Relaxed point defects in Zn3Al5InSe12 (C2)

Each is one defect in a periodic cell, named by the atoms that it adds and removes. Nearby atoms may have rearranged, and its site needn't be the most stable one. Unless it was free, the lattice is the bulk crystal's, which may come from another functional.

One Se vacancy (Al15In3Se35Zn9, charge +2), relaxed in r2SCAN+rVV10:
62
Lattice="0 -11.0731 0 -5.2219 -5.5366 -10.4983 10.5202 -5.5366 -5.2486" pbc="T T T"
Se 3.33 -20.864 -14.755
Al 1.723 -16.785 -13.927
Se 6.197 -12.619 -13.842
Zn 4.414 -19.38 -13.153
Se 0.153 -9.875 -13.152
Se -0.047 -15.392 -13.067
Al 4.413 -14.065 -13.142
Se 2.637 -12.595 -12.452
Se 2.72 -17.93 -12.135
Se -3.21 -15.329 -11.473
Al 0.895 -13.917 -11.476
Se 5.493 -9.756 -11.493
Zn 1.029 -8.376 -11.376
Se 5.278 -15.432 -11.341
Se -3.468 -9.914 -11.318
Se -0.708 -12.458 -10.473
Se 7.729 -12.452 -10.52
In 3.534 -11.035 -10.53
Se -0.937 -7.043 -10.507
Se 1.799 -15.414 -9.7
Zn -2.653 -13.828 -9.668
Zn 6.177 -8.335 -9.66
Al 6.135 -13.991 -9.564
Al -2.622 -8.46 -9.551
Se 1.581 -9.769 -9.454
Al -0.342 -16.298 -9.213
Se -4.397 -12.381 -8.883
Se 4.39 -6.819 -8.9
Al 8.713 -11.243 -8.654
Se 4.408 -12.628 -8.591
Zn 3.118 -8.611 -8.045
Se 7.112 -15.386 -7.914
Se -1.618 -9.876 -7.889
Se -1.899 -15.408 -7.766
Al 2.637 -14.045 -7.836
Se 6.93 -9.866 -7.843
Se 0.827 -12.628 -7.172
Al -3.431 -11.265 -7.075
Al 5.358 -5.699 -7.06
Se 9.672 -12.409 -6.871
Al 7.861 -8.465 -6.159
Se 3.492 -15.473 -6.094
Al -0.877 -13.972 -6.118
Zn 7.905 -13.879 -6.08
Se 3.793 -9.826 -6.148
Zn -1.326 -8.733 -5.783
Se 6.011 -12.484 -5.267
In 1.771 -11.058 -5.257
Se -2.476 -12.453 -5.219
Se 6.286 -6.927 -5.231
Se 8.764 -9.912 -4.415
Zn 4.409 -8.294 -4.363
Se 0.026 -4.412 -4.442
Al 4.436 -14.015 -4.338
Se -0.117 -9.822 -4.11
Se 2.618 -6.844 -3.628
Se 2.681 -12.668 -3.359
Zn 0.946 -8.242 -2.551
Al 0.89 -3.016 -2.629
Se -0.901 -1.595 -1.904
Al 3.581 -5.685 -1.823
In -0.006 -11.009 -0.027

One Se vacancy (Al15In3Se35Zn9, charge -2), relaxed in r2SCAN+rVV10:
62
Lattice="0 -11.0731 0 -5.2219 -5.5366 -10.4983 10.5202 -5.5366 -5.2486" pbc="T T T"
Se 3.644 -21.021 -14.794
Al 1.711 -16.803 -13.945
Al 4.847 -14.198 -13.281
Zn 4.417 -19.408 -13.175
Se 0.132 -9.844 -13.137
Se 2.834 -12.771 -12.463
Se 2.648 -18.011 -12.16
Al 0.968 -13.968 -11.484
Se 5.502 -9.783 -11.502
Se -3.544 -9.84 -11.316
Zn 0.805 -8.295 -11.264
Se 5.251 -15.562 -11.235
Se 7.714 -12.496 -10.55
In 3.51 -11.06 -10.589
Se -0.624 -12.429 -10.517
Se -1.121 -7.008 -10.424
In -4.631 -5.791 -10.17
Se 1.755 -15.437 -9.673
Zn -2.581 -13.802 -9.745
Zn 6.154 -8.347 -9.668
Al 6.168 -14.053 -9.585
Se 1.58 -9.81 -9.501
Al -3.345 -8.148 -9.359
Se -4.342 -12.384 -8.816
Se 4.364 -6.915 -8.839
Al 8.637 -11.25 -8.704
Al -0.094 -5.732 -8.739
Se 4.432 -12.654 -8.616
Se -1.845 -9.645 -7.99
Se -1.837 -15.373 -7.895
Se 7.12 -15.42 -7.884
Al 2.641 -14.068 -7.898
Zn 2.628 -8.341 -7.858
Se 6.914 -9.842 -7.835
Se 0.845 -12.654 -7.143
Al 5.35 -5.733 -7.07
Al -3.39 -11.191 -7.025
Se 9.624 -12.417 -6.935
Se 0.91 -6.85 -6.916
Al -0.915 -14.021 -6.18
Se 3.726 -9.777 -6.197
Zn -0.865 -8.334 -6.164
Se 3.514 -15.455 -6.115
Al 7.901 -8.456 -6.148
Zn 8.038 -14.024 -6.01
Se 6.064 -12.578 -5.273
Se -2.446 -12.484 -5.215
In 1.75 -11.024 -5.233
Se 6.274 -6.941 -5.222
Se 8.708 -9.971 -4.445
Zn 4.368 -8.303 -4.362
Se -0.038 -4.394 -4.428
Al 4.42 -14.02 -4.344
Se -0.206 -9.733 -4.291
Se 2.625 -6.775 -3.61
Se 2.637 -12.689 -3.379
Zn 0.879 -8.238 -2.659
Se 5.178 -9.866 -2.597
Al 0.798 -3.007 -2.613
Al 3.546 -5.617 -1.773
Se -0.878 -1.539 -1.804
Se 2.014 -9.642 -1.095

One Se vacancy (Al15In3Se35Zn9, charge +1, atomic moments summing to 0.4 μB), relaxed in r2SCAN+rVV10:
62
Lattice="0 -11.0731 0 -5.2219 -5.5366 -10.4983 10.5202 -5.5366 -5.2486" pbc="T T T"
Se 3.346 -20.879 -14.744
Se 6.091 -17.897 -14.107
Al 1.729 -16.781 -13.936
Se 6.191 -12.646 -13.831
Se 0.165 -9.882 -13.157
Zn 4.397 -19.376 -13.129
Al 4.377 -14.054 -13.117
Se 2.553 -12.677 -12.386
Se 2.691 -17.935 -12.131
Se 5.475 -9.779 -11.492
Se -3.2 -15.295 -11.43
Zn 0.967 -8.356 -11.355
Se 5.27 -15.417 -11.321
Al 0.814 -14.057 -11.32
Se -3.482 -9.933 -11.329
In 3.5 -11.061 -10.551
In -5.199 -16.555 -10.504
Se -0.714 -12.401 -10.453
Se 7.741 -12.449 -10.519
Se -0.958 -7.072 -10.5
Al -0.523 -15.956 -9.659
Zn 6.192 -8.356 -9.67
Se 1.901 -15.469 -9.614
Al 6.127 -13.967 -9.556
Zn -2.635 -13.782 -9.593
Al -2.608 -8.47 -9.562
Se 1.576 -9.766 -9.455
Se 4.42 -6.834 -8.902
Al 8.733 -11.239 -8.66
Se 4.423 -12.592 -8.574
Zn 3.121 -8.614 -8.069
Se 7.117 -15.385 -7.928
Se -1.631 -9.891 -7.876
Se -1.884 -15.41 -7.787
Al 2.67 -14.063 -7.846
Se 6.953 -9.866 -7.836
Se 0.849 -12.643 -7.171
Al -3.448 -11.257 -7.052
Al 5.365 -5.695 -7.062
Se 9.672 -12.421 -6.875
Al -0.884 -13.997 -6.166
Se 3.793 -9.809 -6.153
Al 7.881 -8.461 -6.155
Se 3.522 -15.469 -6.075
Zn 7.917 -13.906 -6.078
Zn -1.324 -8.738 -5.784
Se 6.031 -12.498 -5.27
In 1.781 -11.075 -5.273
Se -2.466 -12.466 -5.225
Se 6.302 -6.923 -5.238
Se 8.777 -9.907 -4.412
Zn 4.433 -8.296 -4.359
Se 0.034 -4.404 -4.445
Al 4.452 -14.017 -4.329
Se -0.098 -9.824 -4.115
Se 2.631 -6.852 -3.627
Se 2.689 -12.663 -3.364
Se 5.181 -9.871 -2.606
Zn 0.956 -8.245 -2.553
Al 0.903 -3.02 -2.634
Se -0.882 -1.591 -1.899
Al 3.589 -5.681 -1.821

One Se vacancy (Al15In3Se35Zn9, charge -1, atomic moments summing to 0.5 μB), loosely relaxed in r2SCAN+rVV10:
62
Lattice="0 -11.0731 0 -5.2219 -5.5366 -10.4983 10.5202 -5.5366 -5.2486" pbc="T T T"
Se 3.576 -21.028 -14.76
Al 1.746 -16.791 -13.932
Al 4.74 -14.077 -13.263
Zn 4.421 -19.416 -13.155
Se 0.122 -9.861 -13.144
Se 2.779 -12.708 -12.445
Se 2.658 -18.01 -12.145
Al 0.947 -13.982 -11.469
Se 5.502 -9.797 -11.495
Se 5.259 -15.477 -11.302
Se -3.536 -9.843 -11.325
Zn 0.814 -8.322 -11.296
Se -0.656 -12.46 -10.499
Se 7.735 -12.479 -10.536
In 3.504 -11.03 -10.542
Se -1.108 -6.966 -10.445
In -4.799 -5.817 -10.179
Se 1.758 -15.446 -9.67
Zn -2.592 -13.86 -9.715
Zn 6.159 -8.349 -9.667
Al 6.176 -14.022 -9.581
Se 1.549 -9.793 -9.494
Al -3.123 -8.166 -9.476
Se 4.379 -6.888 -8.87
Se -4.353 -12.41 -8.838
Al 8.669 -11.252 -8.683
Al -0.091 -5.713 -8.706
Se 4.422 -12.654 -8.609
Se -1.853 -9.658 -7.993
Se -1.85 -15.392 -7.857
Se 7.123 -15.419 -7.903
Al 2.636 -14.078 -7.885
Zn 2.639 -8.313 -7.884
Se 6.934 -9.843 -7.831
Se 0.841 -12.657 -7.147
Al -3.416 -11.211 -7.05
Al 5.349 -5.723 -7.08
Se 9.644 -12.43 -6.909
Se 0.906 -6.863 -6.911
Al -0.914 -14.013 -6.167
Se 3.733 -9.772 -6.236
Al 7.899 -8.447 -6.154
Se 3.521 -15.456 -6.099
Zn -0.874 -8.333 -6.142
Zn 8.03 -14.024 -6.028
Se 6.096 -12.563 -5.265
In 1.76 -11.014 -5.256
Se -2.462 -12.469 -5.227
Se 6.278 -6.934 -5.234
Se 8.768 -9.93 -4.439
Zn 4.379 -8.317 -4.396
Se -0.019 -4.386 -4.42
Al 4.437 -14.008 -4.347
Se -0.214 -9.764 -4.294
Se 2.614 -6.847 -3.576
Se 2.659 -12.669 -3.388
Se 5.193 -9.865 -2.612
Zn 0.86 -8.31 -2.626
Al 0.829 -2.99 -2.631
Al 3.551 -5.654 -1.776
Se -0.867 -1.527 -1.815
Se 1.976 -9.747 -1.035

One Se vacancy (Al15In3Se35Zn9, charge -3, atomic moments summing to 0.5 μB), loosely relaxed in r2SCAN+rVV10:
62
Lattice="0 -11.0731 0 -5.2219 -5.5366 -10.4983 10.5202 -5.5366 -5.2486" pbc="T T T"
In 5.589 -11.292 -14.872
Al 1.727 -16.709 -13.948
Al 5.13 -13.827 -13.582
Zn 4.313 -19.316 -13.17
Se 2.698 -12.79 -12.433
Se 2.603 -17.902 -12.121
Se 5.41 -9.756 -11.526
Se 5.335 -15.352 -11.428
Se -3.396 -15.348 -11.403
Al 0.885 -13.943 -11.45
Zn 0.818 -8.3 -11.323
In 3.424 -11.099 -10.656
Se 7.764 -12.488 -10.577
Se -0.742 -12.458 -10.507
Se -1.136 -7.061 -10.409
Se 1.691 -15.458 -9.661
Zn -2.659 -13.854 -9.718
Zn 6.122 -8.356 -9.698
Al 6.165 -14.021 -9.638
Se 1.575 -9.769 -9.526
Al -2.946 -8.536 -9.379
Se 4.376 -6.85 -8.897
Se -4.362 -12.381 -8.777
Se 4.409 -12.656 -8.65
Al 8.691 -11.236 -8.736
Al -0.135 -5.747 -8.7
Se 7.113 -15.364 -7.915
Al 2.641 -14.094 -7.916
Se -1.56 -9.936 -7.892
Se 6.952 -9.836 -7.877
Zn 2.642 -8.29 -7.909
Se -1.854 -15.382 -7.833
Se 0.866 -12.67 -7.14
Al 5.37 -5.711 -7.102
Se 9.653 -12.4 -6.962
Al -3.374 -11.199 -7
Se 0.899 -6.87 -6.905
Se 3.72 -9.784 -6.289
Al -0.906 -14.007 -6.155
Al 7.951 -8.473 -6.167
Se 3.537 -15.451 -6.118
Zn 7.942 -13.862 -6.067
Zn -0.836 -8.393 -6.112
Se 5.989 -12.45 -5.277
Se 6.286 -6.96 -5.282
Se -2.466 -12.501 -5.173
In 1.771 -11.025 -5.245
Al 4.441 -13.996 -4.351
Se 8.756 -9.899 -4.427
Zn 4.41 -8.368 -4.428
Se 0.011 -4.353 -4.407
Se 8.578 -15.269 -4.284
Se -0.181 -9.787 -4.235
Se 2.625 -6.921 -3.658
Se 2.663 -12.677 -3.377
Se 5.36 -4.334 -2.681
Se 5.128 -9.866 -2.585
Zn 0.913 -8.347 -2.552
Al 0.851 -2.996 -2.558
Al 3.573 -5.718 -1.879
Se -0.771 -1.553 -1.648
Se 1.768 -4.46 -0.912

One Zn vacancy (Al15In3Se36Zn8, charge -1, atomic moments summing to 0.6 μB), relaxed in r2SCAN+rVV10:
62
Lattice="0 -11.0731 0 -5.2219 -5.5366 -10.4983 10.5202 -5.5366 -5.2486" pbc="T T T"
Se 3.3 -20.882 -14.741
Al 1.692 -16.774 -13.923
Se 6.208 -12.669 -13.872
Zn 4.408 -19.354 -13.158
Se 0.14 -9.842 -13.168
Al 4.423 -14.086 -13.131
Se 2.624 -12.69 -12.399
Al -1.579 -11.294 -12.311
Se 2.661 -17.949 -12.143
Se 5.478 -9.781 -11.518
Se 5.317 -15.495 -11.386
Al 0.817 -13.968 -11.377
Se -3.433 -9.93 -11.344
Zn 0.888 -8.33 -11.324
Se -3.292 -14.893 -11.089
In -5.171 -16.481 -10.482
Se -0.761 -12.512 -10.491
Se 7.767 -12.487 -10.539
In 3.508 -11.02 -10.537
Se -0.997 -6.909 -10.488
Se 1.76 -15.459 -9.657
Zn 6.148 -8.34 -9.688
Al 6.196 -14.035 -9.626
Al -2.55 -8.48 -9.589
Se 1.543 -9.803 -9.508
Se -4.389 -12.497 -8.976
Se 4.372 -6.887 -8.87
Se 4.439 -12.674 -8.654
Al 8.709 -11.249 -8.7
Al -0.103 -5.662 -8.603
Se 7.115 -15.412 -7.917
Al 2.636 -14.071 -7.899
Se -1.641 -9.885 -7.899
Se 6.962 -9.84 -7.854
Zn 2.639 -8.332 -7.896
Se -1.843 -15.388 -7.827
Al -3.402 -11.359 -7.171
Se 0.856 -12.658 -7.139
Al 5.345 -5.721 -7.087
Se 9.649 -12.42 -6.912
Se 0.918 -6.923 -6.892
Se 3.744 -9.799 -6.272
Al -0.905 -14.062 -6.188
Al 7.887 -8.447 -6.162
Se 3.531 -15.438 -6.104
Zn 7.908 -13.898 -6.082
Zn -0.85 -8.371 -6.057
Se -2.472 -12.49 -5.26
Se 6.011 -12.469 -5.284
In 1.768 -11.025 -5.274
Se 6.272 -6.948 -5.24
Se 8.76 -9.927 -4.418
Zn 4.379 -8.365 -4.415
Se 0.028 -4.366 -4.382
Al 4.429 -13.99 -4.345
Se -0.151 -9.782 -4.184
Se 2.637 -6.861 -3.641
Se 2.681 -12.628 -3.354
Se 5.142 -9.867 -2.58
Zn 0.961 -8.3 -2.565
Al 0.911 -3.001 -2.603
Se -0.861 -1.557 -1.871

One Al vacancy (Al14In3Se36Zn9, charge -3), loosely relaxed in r2SCAN+rVV10:
62
Lattice="0 -11.0731 0 -5.2219 -5.5366 -10.4983 10.5202 -5.5366 -5.2486" pbc="T T T"
Se 3.381 -20.879 -14.748
Se 6.153 -12.771 -13.822
Se 0.13 -9.877 -13.16
Zn 4.41 -19.364 -13.131
Se -0.083 -15.409 -13.061
Se 2.664 -12.755 -12.427
Se 2.667 -17.929 -12.187
Al 0.916 -13.909 -11.465
Se 5.439 -9.793 -11.497
Se 5.313 -15.405 -11.355
Se -3.446 -9.892 -11.335
Zn 0.953 -8.331 -11.346
In 3.435 -11.148 -10.648
Se -0.749 -12.482 -10.475
Se 7.785 -12.489 -10.499
Se -0.948 -6.944 -10.519
In -5.13 -5.616 -10.347
Se 1.754 -15.423 -9.665
Al 6.178 -14.093 -9.654
Zn 6.13 -8.349 -9.704
Zn -2.646 -13.871 -9.649
Se 1.6 -9.774 -9.507
Al -2.611 -8.377 -9.533
Se 4.381 -6.859 -8.88
Se -4.359 -12.391 -8.817
Al 8.681 -11.254 -8.669
Al -0.038 -5.695 -8.69
Se 4.461 -12.658 -8.631
Se 7.128 -15.374 -7.864
Al 2.687 -14.066 -7.911
Se -1.61 -9.873 -7.934
Se 6.92 -9.846 -7.881
Zn 2.677 -8.301 -7.896
Se -1.824 -15.415 -7.834
Se 0.875 -12.672 -7.134
Al 5.368 -5.716 -7.087
Al -3.464 -11.137 -7.011
Se 9.665 -12.404 -6.878
Se 0.917 -6.883 -6.901
Al -0.899 -14.014 -6.158
Se 3.731 -9.769 -6.235
Se 3.524 -15.455 -6.107
Al 7.87 -8.557 -6.099
Zn -0.875 -8.352 -6.13
Zn 7.92 -13.887 -6.035
Se 5.993 -12.492 -5.255
In 1.767 -11.018 -5.254
Se 6.263 -6.951 -5.257
Se -2.468 -12.494 -5.247
Se 8.732 -9.87 -4.398
Zn 4.411 -8.35 -4.365
Se 0.007 -4.379 -4.392
Al 4.429 -14.015 -4.341
Se -0.197 -9.776 -4.262
Se 2.613 -6.881 -3.602
Al 6.989 -11.138 -3.493
Se 2.653 -12.674 -3.374
Zn 0.862 -8.309 -2.605
Al 0.843 -2.993 -2.587
Se -0.93 -1.584 -1.872
Al 3.568 -5.699 -1.809
Se 1.927 -9.78 -0.987

One Al vacancy (Al14In3Se36Zn9, charge -2, atomic moments summing to 0.6 μB), relaxed in r2SCAN+rVV10:
62
Lattice="0 -11.0731 0 -5.2219 -5.5366 -10.4983 10.5202 -5.5366 -5.2486" pbc="T T T"
Se 3.374 -20.881 -14.738
Al 1.746 -16.695 -13.972
Se 6.136 -12.811 -13.811
Se 0.129 -9.875 -13.159
Zn 4.416 -19.37 -13.123
Se 2.627 -12.781 -12.467
Se 2.674 -17.927 -12.181
Se 5.46 -9.811 -11.512
Se 5.311 -15.374 -11.37
Al 0.889 -13.941 -11.447
Zn 0.951 -8.331 -11.351
Se -3.453 -9.889 -11.329
In 3.465 -11.17 -10.662
Se -0.739 -12.475 -10.468
Se 7.787 -12.496 -10.499
Se -0.951 -6.938 -10.522
In -5.148 -5.621 -10.349
Se 1.76 -15.427 -9.66
Zn 6.136 -8.353 -9.714
Al 6.186 -14.086 -9.633
Zn -2.633 -13.866 -9.636
Se 1.615 -9.793 -9.536
Al -2.586 -8.393 -9.537
Se 4.392 -6.854 -8.894
Se -4.364 -12.388 -8.819
Al 8.681 -11.237 -8.677
Al -0.037 -5.696 -8.685
Se 4.457 -12.657 -8.634
Se 7.14 -15.386 -7.866
Al 2.679 -14.061 -7.899
Se -1.599 -9.879 -7.93
Se 6.91 -9.85 -7.88
Zn 2.673 -8.306 -7.916
Se -1.824 -15.416 -7.83
Se 0.87 -12.661 -7.131
Al 5.366 -5.711 -7.089
Al -3.455 -11.137 -7.02
Se 9.641 -12.373 -6.854
Se 0.923 -6.893 -6.905
Al -0.897 -14.008 -6.157
Se 3.726 -9.764 -6.245
Se 3.524 -15.456 -6.103
Al 7.858 -8.52 -6.139
Zn -0.865 -8.359 -6.119
Zn 7.911 -13.9 -6.036
Se 6.003 -12.486 -5.26
Se 6.259 -6.95 -5.251
Se -2.475 -12.489 -5.247
In 1.762 -11.007 -5.247
Se 8.741 -9.854 -4.404
Zn 4.395 -8.353 -4.374
Se 0.011 -4.38 -4.397
Al 4.428 -14.011 -4.343
Se -0.195 -9.758 -4.234
Se 2.609 -6.878 -3.594
Se 2.661 -12.663 -3.369
Se 5.128 -9.88 -2.569
Zn 0.873 -8.294 -2.577
Al 0.857 -2.991 -2.598
Se -0.922 -1.576 -1.884
Al 3.568 -5.696 -1.804
Se 1.926 -9.778 -0.965

One In vacancy (Al15In2Se36Zn9, charge -3), loosely relaxed in r2SCAN+rVV10:
62
Lattice="0 -11.0731 0 -5.2219 -5.5366 -10.4983 10.5202 -5.5366 -5.2486" pbc="T T T"
Se 3.491 -20.993 -14.808
Se 6.119 -12.573 -14.026
Al 1.708 -16.765 -13.918
Zn 4.333 -19.457 -13.278
Al 4.527 -14.029 -13.192
Se 0.154 -9.866 -13.162
Se 2.642 -12.694 -12.405
Se 2.685 -17.939 -12.141
Se 5.493 -9.739 -11.511
Se 5.294 -15.452 -11.351
Al 0.857 -13.985 -11.415
Se -3.442 -9.919 -11.348
Zn 0.913 -8.318 -11.343
In 3.537 -11.011 -10.58
Se -0.717 -12.471 -10.481
Se 7.756 -12.474 -10.548
Se -0.991 -6.962 -10.49
Zn -2.71 -13.964 -9.825
Zn 6.162 -8.358 -9.66
Se 1.759 -15.436 -9.646
Al 6.196 -14.02 -9.603
Se 1.591 -9.781 -9.512
Al -2.684 -8.413 -9.542
Se 4.393 -6.874 -8.856
Se -4.359 -12.423 -8.831
Al 8.691 -11.259 -8.684
Al -0.084 -5.702 -8.676
Se 4.428 -12.653 -8.648
Se -1.823 -15.372 -7.851
Se 7.122 -15.364 -7.894
Al 2.65 -14.06 -7.872
Se -1.642 -9.85 -7.918
Zn 2.662 -8.308 -7.876
Se 6.945 -9.854 -7.831
Se 0.873 -12.648 -7.105
Al -3.393 -11.255 -7.074
Al 5.39 -5.707 -7.078
Se 9.653 -12.417 -6.919
Se 0.911 -6.882 -6.906
Al -0.894 -14.02 -6.151
Se 3.716 -9.784 -6.235
Al 7.979 -8.41 -6.211
Se 3.551 -15.442 -6.103
Zn -0.853 -8.36 -6.087
Zn 8.01 -13.954 -5.917
Se 6.012 -12.466 -5.268
Se 6.297 -6.954 -5.255
Se -2.456 -12.473 -5.214
In 1.765 -11.007 -5.17
Se 8.736 -9.911 -4.399
Zn 4.401 -8.318 -4.408
Se 0.003 -4.379 -4.399
Al 4.447 -13.988 -4.333
Se -0.193 -9.741 -4.23
Se 2.625 -6.868 -3.614
Se 2.662 -12.695 -3.354
Se 5.144 -9.863 -2.581
Al 0.782 -2.963 -2.563
Zn 0.967 -8.375 -2.47
Al 3.588 -5.694 -1.83
Se -0.822 -1.511 -1.75
Se 1.796 -9.921 -0.938

One In vacancy (Al15In2Se36Zn9, charge -2, atomic moments summing to 0.6 μB), relaxed in r2SCAN+rVV10:
62
Lattice="0 -11.0731 0 -5.2219 -5.5366 -10.4983 10.5202 -5.5366 -5.2486" pbc="T T T"
Se 3.907 -20.926 -15.04
Se 6.122 -12.621 -14.003
Al 1.704 -16.784 -13.92
Zn 4.405 -19.406 -13.268
Al 4.51 -14.052 -13.173
Se 0.165 -9.883 -13.168
Se 2.64 -12.684 -12.396
Se 2.681 -18.006 -12.173
Se 5.484 -9.744 -11.523
Al 0.873 -14.007 -11.417
Se -3.423 -9.92 -11.359
Se 5.281 -15.451 -11.322
Zn 0.888 -8.335 -11.322
Se 7.755 -12.471 -10.557
Se -0.748 -12.527 -10.491
In 3.536 -11.014 -10.549
Se -1.006 -6.937 -10.499
Se 1.773 -15.455 -9.656
Zn -2.725 -13.909 -9.736
Zn 6.154 -8.35 -9.667
Al 6.193 -14.003 -9.596
Se 1.572 -9.797 -9.501
Al -2.666 -8.428 -9.54
Se 4.387 -6.875 -8.852
Se -4.349 -12.335 -8.81
Al 8.68 -11.213 -8.726
Al -0.077 -5.702 -8.672
Se 4.43 -12.646 -8.624
Se 7.128 -15.371 -7.9
Al 2.65 -14.068 -7.875
Se -1.616 -9.844 -7.907
Zn 2.665 -8.319 -7.873
Se -1.828 -15.371 -7.849
Se 6.918 -9.856 -7.842
Se 0.873 -12.643 -7.129
Al 5.382 -5.706 -7.076
Se 9.656 -12.346 -6.953
Al -3.376 -11.21 -7.03
Se 0.923 -6.882 -6.905
Al -0.89 -14.003 -6.157
Se 3.739 -9.796 -6.239
Al 7.963 -8.431 -6.215
Se 3.532 -15.455 -6.094
Zn -0.844 -8.345 -6.079
Zn 8.031 -13.91 -6.018
Se 6.05 -12.53 -5.259
Se -2.454 -12.473 -5.201
In 1.768 -11.012 -5.206
Se 6.309 -6.94 -5.249
Se 8.72 -9.922 -4.392
Zn 4.413 -8.326 -4.419
Se 0.024 -4.379 -4.43
Al 4.428 -14.008 -4.331
Se -0.189 -9.758 -4.229
Se 2.61 -6.932 -3.58
Se 2.658 -12.682 -3.357
Se 5.128 -9.881 -2.576
Al 0.788 -2.98 -2.581
Zn 0.902 -8.361 -2.485
Al 3.589 -5.716 -1.831
Se -0.833 -1.551 -1.768
Se 1.389 -9.864 -0.697

One interstitial Se atom (Al15In3Se37Zn9, charge -2), loosely relaxed in r2SCAN+rVV10:
64
Lattice="0 -11.0731 0 -5.2219 -5.5366 -10.4983 10.5202 -5.5366 -5.2486" pbc="T T T"
Se 3.416 -20.934 -14.774
Se 3.538 -15.475 -14.813
Se 6.119 -17.963 -13.934
Se 6.193 -12.614 -13.918
Al 1.744 -16.818 -13.811
Zn 4.409 -19.482 -13.087
Al 4.43 -14.002 -13.096
Se -0.026 -15.439 -12.966
Se 0.068 -9.786 -13.004
Se 2.615 -12.653 -12.285
Se 2.755 -17.983 -12.061
Se 5.495 -9.876 -11.47
Se -3.287 -15.017 -11.373
Se 5.25 -15.381 -11.285
Al 0.909 -14.048 -11.245
Se -3.629 -10.258 -11.176
Zn 0.972 -8.292 -11.211
Se -0.691 -12.458 -10.479
Se 7.707 -12.496 -10.494
In 3.552 -11.062 -10.353
Se -0.689 -6.812 -10.223
Al -2.668 -8.251 -10.063
Zn 6.181 -8.384 -9.697
Al 6.13 -13.987 -9.487
Zn -2.569 -13.772 -9.475
Se 1.865 -15.273 -9.351
Se 1.613 -9.749 -9.394
Se 4.448 -6.903 -8.922
Al 8.626 -11.226 -8.693
Se 4.431 -12.635 -8.425
Al 0.115 -5.591 -8.405
Se -1.768 -9.669 -8.025
Se 7.21 -15.405 -7.912
Se 6.838 -9.906 -7.815
Zn 2.709 -8.214 -7.813
Se -1.795 -15.369 -7.707
Se 0.533 -12.4 -7.4
Al 2.58 -13.844 -7.331
Se 9.359 -7.235 -7.121
Al 5.528 -5.852 -7.136
Al -3.392 -11.106 -7.044
Se 9.607 -12.368 -6.905
Se 0.981 -6.887 -6.665
Se 3.794 -15.688 -6.158
Se 3.772 -9.722 -6.201
Al -0.901 -13.847 -6.112
Al 7.746 -8.569 -6.061
Zn -0.906 -8.36 -6.13
Zn 7.971 -13.926 -6.039
In 1.63 -10.842 -5.478
Se 6.129 -12.489 -5.202
Se -2.524 -12.385 -5.183
Se 6.263 -6.992 -5.143
Se 2.499 -13.196 -4.894
Al 4.597 -14.146 -4.439
Se -0.08 -4.318 -4.351
Zn 4.378 -8.369 -4.284
Se -0.207 -9.726 -4.191
Se 2.642 -6.833 -3.618
Zn 0.883 -8.178 -2.615
Al 0.733 -3.14 -2.367
Se 2.297 -12.631 -1.805
Al 3.514 -5.705 -1.772
In 0.095 -11.118 -0.198

One interstitial Se atom (Al15In3Se37Zn9, charge -1, atomic moments summing to 0.7 μB), loosely relaxed in r2SCAN+rVV10:
64
Lattice="0 -11.0731 0 -5.2219 -5.5366 -10.4983 10.5202 -5.5366 -5.2486" pbc="T T T"
Se 3.55 -15.48 -14.822
Se 3.23 -20.816 -14.682
Se 6.155 -12.591 -13.887
Al 1.736 -16.799 -13.808
Zn 4.419 -19.407 -13.07
Al 4.414 -14.028 -13.078
Se 0.072 -9.797 -12.983
Se -0.034 -15.43 -12.946
Se 2.615 -12.659 -12.271
Se 2.762 -17.932 -12.043
Se 5.496 -9.851 -11.487
Se 5.271 -15.419 -11.307
Se -3.59 -10.05 -11.306
Al 0.919 -14.055 -11.226
Zn 1.035 -8.316 -11.208
Se -0.748 -12.513 -10.475
Se 7.718 -12.501 -10.493
In 3.584 -11.072 -10.347
Se -0.616 -6.844 -10.181
Al -2.637 -8.191 -9.962
Zn 6.184 -8.384 -9.694
Al 6.144 -14.008 -9.501
Zn -2.54 -13.921 -9.515
Se 1.633 -9.776 -9.389
Se 1.892 -15.29 -9.343
Se 4.452 -6.907 -8.907
Se -4.359 -12.465 -8.82
Al 8.649 -11.236 -8.688
Se 4.447 -12.663 -8.421
Al 0.164 -5.607 -8.374
Se -1.77 -9.667 -8.059
Se 7.213 -15.396 -7.893
Se 6.867 -9.906 -7.815
Zn 2.717 -8.231 -7.802
Se -1.79 -15.432 -7.713
Se 0.573 -12.437 -7.395
Al 2.592 -13.881 -7.325
Al -3.397 -11.139 -7.122
Se 9.381 -7.156 -7.137
Al 5.53 -5.851 -7.125
Se 9.657 -12.388 -6.905
Se 1.007 -6.902 -6.626
Se 3.798 -9.738 -6.2
Zn -0.905 -8.352 -6.157
Se 3.792 -15.691 -6.122
Al -0.923 -13.869 -6.143
Zn 7.923 -13.851 -6.057
Al 7.791 -8.566 -6.083
In 1.651 -10.845 -5.502
In 10.309 -5.55 -5.252
Se -2.538 -12.389 -5.243
Se 6.077 -12.444 -5.197
Se 6.29 -7.006 -5.149
Se 2.475 -13.21 -4.791
Al 4.612 -14.149 -4.415
Se -0.093 -4.294 -4.364
Se -0.244 -9.784 -4.251
Zn 4.399 -8.38 -4.282
Se 2.634 -6.886 -3.584
Zn 0.843 -8.264 -2.699
Al 0.804 -2.926 -2.54
Al 3.511 -5.711 -1.769
Se 2.386 -12.446 -1.735
Se 1.77 -9.7 -0.898
